Relaxed structures: Fm-3m BaO(100) on I41/a BaMoO4(112)

4 cells of BaO(100) on 1 of BaMoO4(112), with [01-1] along [11-1]; the film is strained by +1.3% and −4.5% in the plane and +1.2% along its normal. The learned potential PET-MAD placed the film on the substrate, for up to three pairs of terminations. DFT then relaxed up to 6 Å on each side of the interface, with the rest of the substrate held and the rest of the film rigid, and the same atoms of each slab alone.

The interface (40 Ba, 12 Mo and 76 O atoms), relaxed in r2SCAN+rVV10:
128
Lattice="7.4475 0 0 0 7.9029 0 0 0 51.84" pbc="T T F"
O 0.927 6.342 6.606
O 4.93 6.531 7.36
O 2.854 0.6 7.607
O 5.518 1.476 7.948
Mo 4.418 0.076 8.204
O 7.12 4.361 8.237
Mo 0.703 5.841 8.218
Ba 4.528 4.042 8.28
Ba 0.673 1.795 8.351
O 2.287 5.344 8.892
O 0.069 7.24 9.151
O 2.899 2.488 9.883
O 4.336 7.571 9.943
O 7.102 2.512 10.715
O 4.956 4.411 10.909
O 0.151 5.314 11.442
Mo 2.801 1.998 11.583
Mo 6.517 3.929 11.604
Ba 2.791 5.955 11.553
Ba 6.5 7.86 11.599
O 1.723 0.594 11.688
O 4.373 1.547 12.268
O 2.171 3.383 12.492
O 4.976 6.356 13.231
O 6.414 3.522 13.321
O 1.772 6.495 14.061
O 7.017 0.429 14.284
O 2.227 1.408 14.788
Mo 1.158 0 14.951
Ba 4.882 1.976 14.951
Ba 1.158 3.951 14.951
Mo 4.882 5.927 14.951
O 3.813 4.52 15.114
O 6.47 5.498 15.618
O 4.268 7.335 15.841
O 7.073 2.405 16.581
O 1.063 7.474 16.671
O 3.868 2.544 17.41
O 1.666 4.38 17.634
O 4.323 5.359 18.137
Ba 3.254 0 18.3
Mo 6.978 1.976 18.3
Mo 3.254 3.951 18.3
Ba 6.978 5.927 18.3
O 5.909 0.568 18.463
O 1.119 1.547 18.967
O 6.364 3.383 19.191
O 1.722 6.356 19.93
O 3.16 3.522 20.02
O 5.965 6.495 20.76
O 3.757 0.418 20.99
O 6.4 1.388 21.547
Ba 1.644 2.017 21.604
Ba 5.313 3.939 21.681
Mo 1.634 5.974 21.662
Mo 5.333 7.879 21.672
O 0.532 4.597 21.879
O 3.203 5.502 22.306
O 1.063 7.429 22.509
O 3.81 2.216 23.421
O 5.255 7.418 23.378
O 0.645 2.61 23.96
O 5.891 4.562 24.253
O 1.131 5.538 24.744
Ba -0.001 0.177 24.834
Mo 0.074 4.098 24.777
Mo 3.705 1.885 25.158
Ba 3.714 5.935 25.297
O 2.53 0.571 25.49
O 5.264 1.323 25.782
O 3.225 3.388 25.934
O 7.367 3.638 26.431
O 3.796 5.916 27.809
Ba 5.537 3.843 28.379
Ba 1.81 3.858 28.382
Ba 5.579 0.014 28.516
Ba 1.892 7.881 28.503
O 7.442 5.992 28.64
O 0.049 1.794 28.715
O 3.7 1.95 28.739
O 5.559 3.931 31.166
O 1.867 3.957 31.216
Ba 7.432 5.88 31.221
O 1.902 7.813 31.223
O 5.533 7.842 31.224
Ba 7.439 1.944 31.265
Ba 3.7 1.956 31.285
Ba 3.716 5.874 31.317
O 3.713 1.934 34.062
O 7.437 1.934 34.062
Ba 1.851 3.909 34.062
Ba 5.575 3.909 34.062
O 3.713 5.885 34.062
O 7.437 5.885 34.062
Ba 1.851 7.861 34.062
Ba 5.575 7.861 34.062
Ba 3.713 1.934 36.854
Ba 7.437 1.934 36.854
O 1.851 3.909 36.854
O 5.575 3.909 36.854
Ba 3.713 5.885 36.854
Ba 7.437 5.885 36.854
O 1.851 7.861 36.854
O 5.575 7.861 36.854
O 3.713 1.934 39.646
O 7.437 1.934 39.646
Ba 1.851 3.909 39.646
Ba 5.575 3.909 39.646
O 3.713 5.885 39.646
O 7.437 5.885 39.646
Ba 1.851 7.861 39.646
Ba 5.575 7.861 39.646
Ba 3.717 1.935 42.453
Ba 7.44 1.935 42.453
O 1.847 3.911 42.519
O 5.571 3.911 42.519
Ba 3.717 5.887 42.453
Ba 7.44 5.887 42.453
O 1.847 7.863 42.519
O 5.571 7.863 42.519
O 3.709 1.926 45.062
O 7.433 1.926 45.062
O 3.709 5.877 45.062
O 7.433 5.877 45.062
Ba 1.852 3.907 45.22
Ba 5.576 3.907 45.22
Ba 1.852 7.858 45.22
Ba 5.576 7.858 45.22

The strained slab of Fm-3m BaO(100) alone (28 Ba and 28 O atoms), relaxed in r2SCAN+rVV10:
56
Lattice="7.4475 0 0 0 7.9029 0 0 0 30.24" pbc="T T F"
Ba 1.847 3.908 6.762
Ba 5.57 3.908 6.762
Ba 1.847 7.86 6.762
Ba 5.57 7.86 6.762
O 3.707 1.931 6.915
O 7.431 1.931 6.915
O 3.707 5.882 6.915
O 7.431 5.882 6.915
O 1.846 3.909 9.433
O 5.57 3.909 9.433
O 1.846 7.86 9.433
O 5.57 7.86 9.433
Ba 3.709 1.932 9.525
Ba 7.433 1.932 9.525
Ba 3.709 5.884 9.525
Ba 7.433 5.884 9.525
O 3.709 1.933 12.328
O 7.433 1.933 12.328
Ba 1.847 3.909 12.328
Ba 5.571 3.909 12.328
O 3.709 5.885 12.328
O 7.433 5.885 12.328
Ba 1.847 7.861 12.328
Ba 5.571 7.861 12.328
Ba 3.709 1.933 15.12
Ba 7.433 1.933 15.12
O 1.847 3.909 15.12
O 5.571 3.909 15.12
Ba 3.709 5.885 15.12
Ba 7.433 5.885 15.12
O 1.847 7.861 15.12
O 5.571 7.861 15.12
O 3.709 1.933 17.912
O 7.433 1.933 17.912
Ba 1.847 3.909 17.912
Ba 5.571 3.909 17.912
O 3.709 5.885 17.912
O 7.433 5.885 17.912
Ba 1.847 7.861 17.912
Ba 5.571 7.861 17.912
Ba 3.713 1.935 20.718
Ba 7.437 1.935 20.718
Ba 3.713 5.887 20.718
Ba 7.437 5.887 20.718
O 1.844 3.911 20.784
O 5.567 3.911 20.784
O 1.844 7.863 20.784
O 5.567 7.863 20.784
O 3.706 1.926 23.327
O 7.43 1.926 23.327
O 3.706 5.877 23.327
O 7.43 5.877 23.327
Ba 1.848 3.907 23.485
Ba 5.572 3.907 23.485
Ba 1.848 7.858 23.485
Ba 5.572 7.858 23.485
